Relaxed crystal structures

CsPt (P63/mmc), relaxed in r2SCAN:
{"group": "P6_3/mmc", "cell": {"a": 5.859, "c": 4.949}, "sites": [["Cs", "2c", "1/3", "2/3", 0.25], ["Pt", "2a", 0, 0, 0]]}

PtTl (P6/mmm), relaxed in r2SCAN:
{"group": "P6/mmm", "cell": {"a": 5.663, "c": 4.727}, "sites": [["Pt", "3f", 0.5, 0, 0], ["Tl", "1a", 0, 0, 0], ["Tl", "2d", "1/3", "2/3", 0.5]]}
